Relaxed structures: C2/c MgGeO3(11-1) on Pmn21 Cu2CdGeS4(010)

1 cell of MgGeO3(11-1) on 1 of Cu2CdGeS4(010), with [1-10] along [001]; the film is strained by −0.6% and −4.2% in the plane and +1.9% along its normal. The learned potential PET-MAD placed the film on the substrate, for up to three pairs of terminations. DFT then relaxed up to 6 Å on each side of the interface, with the rest of the substrate held and the rest of the film rigid, and the same atoms of each slab alone.

The interface (8 Cd, 16 Cu, 28 Ge, 20 Mg, 60 O and 32 S atoms), relaxed in r2SCAN+rVV10:
164
Lattice="6.2783 0 0 0 7.665 0 0 0 60.48" pbc="T T F"
S 0.836 1.771 6.811
S 0.841 5.896 6.814
Cu 2.91 1.886 7.559
Cu 2.912 5.775 7.562
S 4.072 7.663 7.671
Ge 0.054 0 7.899
Cd 0.108 3.834 8.075
S 3.81 3.831 8.167
S 0.63 0.004 10.098
Cd 3.18 7.664 10.102
Ge 3.174 3.832 10.323
S 0.943 3.834 10.485
Cu 0.029 1.886 11.233
Cu 0.028 5.787 11.231
S 4.032 2.065 11.371
S 4.032 5.601 11.371
S 0.893 1.768 13.365
S 0.893 5.897 13.365
Cu 3.161 1.925 13.503
Cu 3.161 5.74 13.503
S 4.102 0 14.283
Ge 0.063 0 14.459
Cd 0.047 3.833 14.598
S 3.785 3.833 14.618
S 0.645 0 16.626
Cd 3.186 0 16.646
Ge 3.202 3.833 16.785
S 0.962 3.833 16.961
Cu 0.022 1.908 17.742
Cu 0.022 5.757 17.742
S 4.032 2.065 17.88
S 4.032 5.601 17.88
S 0.893 1.768 19.874
S 0.893 5.897 19.874
Cu 3.161 1.925 20.012
Cu 3.161 5.74 20.012
S 4.102 0 20.792
Ge 0.063 0 20.968
Cd 0.047 3.833 21.108
S 3.785 3.833 21.127
S 0.645 0 23.136
Cd 3.186 0 23.155
Ge 3.202 3.833 23.294
S 0.962 3.833 23.471
Cu 0.022 1.908 24.251
Cu 0.022 5.757 24.251
S 4.032 2.065 24.389
S 4.032 5.601 24.389
S 0.83 1.841 26.441
S 0.877 5.976 26.381
Cu 3.097 1.872 26.477
Cu 3.138 5.763 26.498
S 4.055 0.001 27.302
Ge 0.007 0.053 27.528
S 3.717 3.803 27.515
Cd 6.227 3.97 27.592
Ge 3.338 3.693 29.705
S 0.631 7.447 29.69
Cd 3.14 7.519 29.686
S 1.112 3.393 29.982
Cu 6.271 5.344 30.17
S 4.129 1.906 30.724
S 4.085 5.458 30.756
Cu 6.046 0.631 31.523
Ge 1.161 3.585 32.334
O 0.584 5.268 32.268
O 6.268 2.409 32.746
O 2.632 3.783 33.15
Mg 4.361 2.912 33.159
O 5.594 7.514 33.267
Ge 6.006 5.91 33.703
O 2.052 0.815 34.02
O 4.881 4.654 34.115
Mg 0.22 1.277 34.535
Mg 2.96 5.267 34.538
O 4.538 1.909 34.839
O 1.025 5.904 34.954
Ge 3.268 0.734 35.211
O 3.797 6.782 35.522
O 0.682 2.983 35.56
Mg 5.104 3.515 35.99
O 3.174 4.191 36.22
O 6.25 0.287 36.528
Ge 1.96 3.034 36.691
Ge 0.612 6.291 36.673
O 2.653 1.405 36.836
O 5.675 5.141 37.103
Mg 3.778 5.83 37.349
O 1.941 6.423 37.721
O 5.123 2.569 37.766
Ge 5.517 0.941 38.035
O 1.473 3.505 38.363
O 4.353 7.426 38.517
Mg 2.458 0.418 38.768
Mg 5.83 4.045 38.897
O 3.936 4.703 39.147
O 0.537 0.956 39.302
Ge 2.748 3.552 39.641
O 3.166 1.933 39.913
O 0.059 5.721 39.908
Mg 4.504 6.311 40.305
O 2.607 6.986 40.553
O 5.677 3.033 40.838
Ge 0.063 1.377 40.994
Ge 1.356 5.88 40.999
O 2.021 4.224 41.153
O 5.089 0.273 41.439
Mg 3.192 0.948 41.687
O 1.358 1.535 42.086
O 4.528 5.325 42.079
Ge 4.951 3.706 42.35
O 0.882 6.3 42.69
O 3.762 2.556 42.844
Mg 1.867 3.213 43.095
Mg 5.239 6.84 43.224
O 3.345 7.498 43.474
O 6.224 3.751 43.629
Ge 2.156 6.348 43.967
O 5.747 0.851 44.235
O 2.575 4.728 44.24
Mg 3.913 1.441 44.632
O 2.016 2.116 44.88
O 5.086 5.829 45.165
Ge 0.765 1.01 45.325
Ge 5.751 4.172 45.321
O 1.429 7.019 45.48
O 4.498 3.068 45.765
Mg 2.601 3.743 46.014
O 3.937 0.455 46.406
O 0.767 4.33 46.413
Ge 4.36 6.501 46.677
O 0.291 1.43 47.017
O 3.171 5.351 47.171
Mg 1.276 6.009 47.422
Mg 4.648 1.97 47.55
O 2.753 2.628 47.801
O 5.633 6.546 47.956
Ge 1.565 1.478 48.294
O 5.169 3.653 48.528
O 1.903 7.505 48.588
Mg 3.322 4.217 48.968
O 1.404 4.933 49.212
O 4.537 0.949 49.447
Ge 0.164 3.801 49.645
Ge 5.142 6.97 49.629
O 0.845 2.15 49.79
O 3.905 5.856 50.053
Mg 1.99 6.574 50.328
O 3.469 3.238 50.751
O 0.041 6.931 50.945
Ge 3.908 1.618 51.054
O 5.988 4.104 51.346
O 2.543 0.585 51.398
Mg 4.037 4.81 51.828
Mg 0.859 1.617 51.918
O 2.176 5.523 52.012
O 5.166 1.283 52.199
Ge 0.992 4.418 52.647
Ge 5.82 7.05 52.896
O 1.682 2.942 53.042
O 4.227 6.472 53.044
Mg 2.503 7.177 53.092
O 0.838 0.322 53.5
O 0.098 5.457 53.684

The strained slab of C2/c MgGeO3(11-1) alone (20 Ge, 20 Mg and 60 O atoms), relaxed in r2SCAN+rVV10:
100
Lattice="6.2783 0 0 0 7.665 0 0 0 34.56" pbc="T T F"
O 0.722 4.615 6.748
O 6.266 2.076 6.94
Mg 4.588 2.877 7.334
O 2.869 3.594 7.395
O 5.413 7.126 7.382
Ge 1.273 3.03 7.543
Ge 6.102 5.652 7.782
O 1.936 1.107 8.243
O 4.927 4.537 8.423
Mg 6.243 0.78 8.51
Mg 3.068 5.255 8.609
O 4.559 1.812 9.039
O 1.111 5.966 9.085
Ge 3.193 0.775 9.386
O 0.78 3.143 9.494
O 3.646 6.822 9.687
Mg 5.107 3.488 10.109
O 3.196 4.208 10.382
O 6.255 0.246 10.644
Ge 1.958 3.093 10.809
Ge 0.662 6.26 10.789
O 2.57 1.45 10.995
O 5.699 5.13 11.225
Mg 3.782 5.845 11.47
O 5.203 2.558 11.849
O 1.936 6.415 11.904
Ge 5.538 0.917 12.139
O 1.466 3.518 12.484
O 4.346 7.439 12.638
Mg 2.451 0.431 12.889
Mg 5.823 4.058 13.017
O 3.929 4.716 13.268
O 0.53 0.969 13.423
Ge 2.741 3.565 13.761
O 3.159 1.946 14.034
O 0.052 5.734 14.029
Mg 4.497 6.324 14.426
O 2.6 6.999 14.674
O 5.67 3.046 14.959
Ge 0.057 1.39 15.114
Ge 1.349 5.893 15.119
O 2.014 4.237 15.274
O 5.082 0.286 15.559
Mg 3.185 0.961 15.807
O 1.351 1.548 16.207
O 4.521 5.338 16.2
Ge 4.944 3.719 16.471
O 0.875 6.313 16.811
O 3.755 2.569 16.965
Mg 1.86 3.227 17.216
Mg 5.232 6.853 17.344
O 3.338 7.511 17.594
O 6.217 3.764 17.75
Ge 2.15 6.361 18.088
O 5.74 0.864 18.355
O 2.568 4.741 18.361
Mg 3.906 1.454 18.753
O 2.009 2.129 19.001
O 5.079 5.842 19.286
Ge 0.758 1.023 19.446
Ge 5.744 4.185 19.441
O 1.423 7.032 19.601
O 4.491 3.081 19.886
Mg 2.594 3.756 20.134
O 3.93 0.468 20.527
O 0.76 4.343 20.534
Ge 4.353 6.514 20.798
O 0.284 1.443 21.138
O 3.164 5.364 21.292
Mg 1.269 6.022 21.542
Mg 4.641 1.983 21.671
O 2.747 2.641 21.921
O 5.626 6.559 22.077
Ge 1.559 1.49 22.415
O 5.162 3.666 22.649
O 1.896 7.518 22.709
Mg 3.315 4.23 23.089
O 1.397 4.946 23.333
O 4.53 0.962 23.568
Ge 0.157 3.814 23.766
Ge 5.135 6.983 23.75
O 0.838 2.163 23.911
O 3.898 5.869 24.174
Mg 1.983 6.587 24.449
O 3.462 3.251 24.872
O 0.034 6.944 25.066
Ge 3.901 1.631 25.175
O 2.536 0.598 25.519
O 5.981 4.117 25.467
Mg 4.03 4.823 25.948
Mg 0.852 1.63 26.039
O 2.169 5.536 26.133
O 5.159 1.296 26.32
Ge 0.985 4.431 26.768
Ge 5.813 7.063 27.017
O 1.675 2.955 27.163
O 4.22 6.485 27.164
Mg 2.496 7.19 27.213
O 0.831 0.335 27.62
O 0.091 5.47 27.805
